Relaxed surfaces of SrAg2Au (I4/mmm)

Miller indices refer to the conventional cell with roughly a = 4.5 Å, c = 8.9 Å. A slab's termination, or an adsorbate's site, needn't be the most stable one. Unless it was free, the lattice is the bulk crystal's, which may come from another functional.

A (105) slab (28 Ag, 14 Au and 14 Sr atoms), relaxed in r2SCAN with the first 22 atoms held:
56
Lattice="8.8966 0 0 -2.2242 11.9792 0 0 0 26.9753" pbc="T T F"
Ag 0 10.333 11.421
Ag 4.448 10.333 11.421
Sr 0 3.311 11.834
Sr 4.448 3.311 11.834
Ag 2.224 8.268 12.247
Ag 6.672 8.268 12.247
Au 2.224 1.246 12.661
Au 6.672 1.246 12.661
Ag 0 6.203 13.074
Ag 4.448 6.203 13.074
Sr 2.224 11.161 13.488
Sr 6.672 11.161 13.488
Ag 2.224 4.139 13.901
Ag 6.672 4.139 13.901
Au 0 9.096 14.314
Au 4.448 9.096 14.314
Ag 0 2.074 14.728
Ag 4.448 2.074 14.728
Sr 2.224 7.031 15.141
Sr 6.672 7.031 15.141
Ag 2.224 0.009 15.555
Ag 6.672 0.009 15.555
Au 0.003 0.983 7.845
Sr -0.011 10.916 8.075
Sr 4.472 10.911 8.101
Ag 4.449 2.268 8.554
Ag -0.001 3.583 8.709
Ag 2.649 4.291 9.146
Ag 6.242 4.296 9.146
Sr 0.017 6.975 9.639
Au 6.711 9.311 9.624
Au 2.198 9.396 9.649
Ag 2.071 1.654 9.826
Ag 6.834 1.663 9.821
Sr 4.43 7.141 9.758
Ag 4.455 0.147 10.4
Ag 0 0.001 10.551
Au 2.217 5.614 11.483
Au 6.679 5.623 11.477
Au -0.006 4.719 15.498
Au 4.455 4.727 15.492
Ag 6.673 10.341 16.424
Ag 2.217 10.195 16.576
Ag 4.602 8.688 17.15
Sr 2.243 3.201 17.217
Ag -0.162 8.679 17.154
Au 4.474 0.946 17.327
Sr 6.655 3.367 17.336
Au -0.039 1.031 17.351
Ag 0.431 6.046 17.829
Ag 4.024 6.051 17.829
Ag 6.673 6.759 18.266
Ag 2.223 8.074 18.422
Sr -0.024 11.41 18.875
Sr 4.46 11.405 18.9
Au 6.669 9.359 19.13

A (105) slab (14 Ag, 7 Au and 7 Sr atoms), relaxed in r2SCAN with the first 10 atoms held:
28
Lattice="4.4483 0 0 -2.2242 11.9792 0 0 0 26.5619" pbc="T T F"
Ag 0 10.333 11.421
Sr 0 3.311 11.834
Ag 2.224 8.268 12.247
Au 2.224 1.246 12.661
Ag 0 6.203 13.074
Sr 2.224 11.161 13.488
Ag 2.224 4.139 13.901
Au 0 9.096 14.314
Ag 0 2.074 14.728
Sr 2.224 7.031 15.141
Ag 2.225 6.49 7.417
Ag -0.001 4.874 7.594
Sr 2.225 0.043 8.544
Au -0.001 2.354 8.796
Ag 2.223 4.162 9.117
Au 2.226 9.722 9.699
Sr 0.001 7.305 9.751
Ag 0.003 0.359 10.739
Au 2.224 5.609 11.465
Au -0.001 4.749 15.517
Ag 2.224 0.452 15.699
Ag 2.223 10.568 16.592
Ag -0.001 9.019 17.03
Sr 2.224 3.529 17.421
Au -0.001 1.248 17.491
Ag 0.001 6.361 17.737
Ag 2.223 8.079 18.318
Sr -0.001 11.561 18.867

A (103) slab (24 Ag, 12 Au and 12 Sr atoms), relaxed in r2SCAN with the first 22 atoms held:
48
Lattice="8.3246 0 0 2.377 8.5732 0 0 0 30.216" pbc="T T F"
Ag 0.602 2.141 12.021
Ag 1.79 6.428 12.021
Au 3.576 1.317 12.639
Au 4.764 5.603 12.639
Ag 6.55 0.492 13.256
Ag 7.738 4.779 13.256
Sr 2.387 3.954 13.873
Sr 3.576 8.241 13.873
Ag 5.361 3.13 14.491
Ag 6.55 7.416 14.491
Au 8.335 2.305 15.108
Au 9.523 6.592 15.108
Ag 2.984 1.481 15.725
Ag 4.173 5.767 15.725
Sr 5.958 0.656 16.343
Sr 7.146 4.943 16.343
Ag 1.796 4.118 16.96
Ag 2.984 8.405 16.96
Au 4.769 3.294 17.577
Au 5.958 7.58 17.577
Ag 7.743 2.469 18.195
Ag 8.932 6.756 18.195
Ag 4.244 3.429 8.258
Ag 5.816 1.116 8.423
Ag 6.812 4.638 8.435
Sr 0.687 2.142 8.56
Sr 1.88 6.378 8.588
Ag 3.427 1.31 9.796
Au 4.64 5.697 9.763
Au 7.323 0.26 10.514
Au 8.547 4.567 10.535
Ag 2.826 3.829 10.774
Ag 3.985 8.133 10.76
Sr 7.06 7.247 11.055
Sr 5.888 3.005 11.152
Sr 3.646 5.892 19.064
Sr 2.473 1.65 19.161
Ag 6.708 5.068 19.442
Ag 5.549 0.764 19.456
Au 8.159 0.064 19.702
Au 9.312 4.33 19.681
Ag 6.107 7.587 20.42
Au 4.894 3.2 20.453
Sr 7.654 2.519 21.628
Sr 8.847 6.755 21.656
Ag 2.721 4.259 21.781
Ag 3.718 7.781 21.793
Ag 5.29 5.468 21.958

A (114) slab (14 Ag, 7 Au and 7 Sr atoms), relaxed in r2SCAN with the first 10 atoms held:
28
Lattice="6.2909 0 0 3.1454 7.7075 0 0 0 28.1213" pbc="T T F"
Sr 3.145 2.578 12.243
Au 6.291 2.578 12.243
Ag 4.718 5.149 13.152
Ag 7.864 5.149 13.152
Au 3.145 0.011 14.061
Sr 6.291 0.011 14.061
Ag 1.573 2.581 14.969
Ag 4.718 2.581 14.969
Au 3.145 5.151 15.878
Sr 6.291 5.151 15.878
Sr 3.145 7.05 8.151
Ag 3.142 3.631 8.761
Au 6.288 7.656 8.765
Ag 1.335 1.829 9.698
Ag 4.95 1.829 9.696
Sr 6.291 4.796 9.907
Au 3.145 5.402 10.791
Ag 4.902 7.441 11.44
Ag 7.683 7.442 11.44
Ag 1.753 0.287 16.681
Ag 4.534 0.289 16.682
Au 6.291 2.328 17.331
Sr 3.146 2.933 18.214
Ag 4.486 5.901 18.426
Ag 8.101 5.9 18.424
Au 3.149 0.074 19.357
Ag 6.295 4.099 19.361
Sr 6.292 0.68 19.971

A (211) slab (28 Ag, 14 Au and 14 Sr atoms), relaxed in r2SCAN with the first 22 atoms held:
56
Lattice="8.3246 0 0 -0.0103 10.904 0 0 0 28.9905" pbc="T T F"
Ag 6.539 2.724 12.068
Ag 6.534 8.176 12.068
Au 3.565 3.633 12.554
Au 3.56 9.085 12.554
Ag 0.592 4.541 13.039
Ag 0.586 9.993 13.039
Sr 5.942 5.45 13.525
Sr 5.937 10.902 13.525
Ag 2.974 0.906 14.01
Ag 2.969 6.358 14.01
Au 0 1.815 14.495
Au -0.005 7.267 14.495
Ag 5.351 2.723 14.981
Ag 5.346 8.175 14.981
Sr 2.377 3.632 15.466
Sr 2.372 9.084 15.466
Ag 7.728 4.54 15.951
Ag 7.723 9.992 15.951
Au 4.754 5.449 16.437
Au 4.749 10.901 16.437
Ag 1.785 0.905 16.922
Ag 1.78 6.357 16.922
Sr 0.452 0.421 7.566
Ag 7.699 3.241 8.389
Ag 0.635 5.621 8.356
Ag 0.936 8.396 8.458
Au 3.107 6.735 8.728
Au 3.171 1.293 8.757
Sr 4.687 9.421 9.092
Sr 4.562 4.046 9.392
Ag 6.845 7.195 9.438
Ag 6.262 1.284 9.64
Au 7.677 9.913 10.243
Ag 2.06 10.169 10.508
Au 7.465 4.849 10.656
Sr 1.034 2.136 11.089
Ag 4.427 6.752 11.135
Sr 1.253 7.115 11.345
Ag 4.091 1.13 11.401
Ag 4.234 2.499 17.59
Sr 7.061 7.419 17.645
Sr 7.29 1.493 17.902
Ag 3.888 7.782 17.856
Au 0.849 9.684 18.335
Ag 6.254 4.365 18.482
Au 0.637 4.621 18.747
Ag 2.062 2.346 19.35
Ag 1.469 7.339 19.552
Sr 3.752 10.487 19.599
Sr 3.628 5.112 19.899
Au 5.154 2.337 20.233
Au 5.208 7.798 20.262
Ag 7.379 6.137 20.533
Ag 0.625 0.388 20.602
Ag 7.679 8.912 20.635
Sr 7.873 3.208 21.425
